Relaxed surfaces of FeP2 (Pnnm)

Miller indices refer to the conventional cell with roughly a = 5.0 Å, b = 5.6 Å, c = 2.7 Å. A slab's termination, or an adsorbate's site, needn't be the most stable one. Unless it was free, the lattice is the bulk crystal's, which may come from another functional.

A (101) slab (6 Fe and 12 P atoms), relaxed in RPBE:
18
Lattice="5.6759 0 0 0 5.6878 0 0 0 19.7606" pbc="T T F"
P 3.628 2.054 7.208
P 4.886 4.898 7.208
Fe 5.62 1.249 7.542
Fe 2.894 4.093 7.542
P 2.083 0.489 7.751
P 0.755 3.333 7.751
P 4.915 0.537 9.493
P 3.599 3.381 9.493
Fe 0 2.64 9.88
Fe 2.838 5.484 9.88
P 2.077 1.899 10.268
P 0.761 4.743 10.268
P 4.921 1.947 12.01
P 3.593 4.79 12.01
Fe 2.782 1.187 12.219
Fe 0.056 4.031 12.219
P 0.79 0.382 12.553
P 2.048 3.226 12.553

A (101) slab with H added as an adsorbate (6 Fe, 1 H and 12 P atoms), relaxed in RPBE with the first 10 atoms held:
19
Lattice="5.6759 0 0 0 5.6878 0 0 0 19.7606" pbc="T T F"
P 3.628 2.054 5.958
P 4.886 4.898 5.958
Fe 5.62 1.249 6.292
Fe 2.894 4.093 6.292
P 2.083 0.489 6.501
P 0.755 3.333 6.501
P 4.915 0.537 8.243
P 3.599 3.381 8.243
Fe 0 2.64 8.63
Fe 2.838 5.484 8.63
P 2.078 1.898 9.02
P 0.761 4.731 9.011
P 4.937 1.994 10.724
P 3.59 4.842 10.748
Fe 2.821 1.258 10.951
Fe 0.057 4.076 10.952
P 2.066 3.286 11.303
P 0.759 0.482 11.541
H 0.432 0.619 12.935

A (101) slab with H added as an adsorbate (6 Fe, 1 H and 12 P atoms), relaxed in RPBE with the first 10 atoms held:
19
Lattice="5.6759 0 0 0 5.6878 0 0 0 19.7606" pbc="T T F"
P 3.628 2.054 5.958
P 4.886 4.898 5.958
Fe 5.62 1.249 6.292
Fe 2.894 4.093 6.292
P 2.083 0.489 6.501
P 0.755 3.333 6.501
P 4.915 0.537 8.243
P 3.599 3.381 8.243
Fe 0 2.64 8.63
Fe 2.838 5.484 8.63
P 2.073 1.9 8.987
P 0.762 4.738 9.011
P 4.931 1.909 10.754
P 3.604 4.772 10.796
Fe 2.805 1.127 11.006
Fe 0.066 3.995 10.959
P 2.052 3.166 11.249
P 0.796 0.338 11.3
H 3.24 0.882 12.454
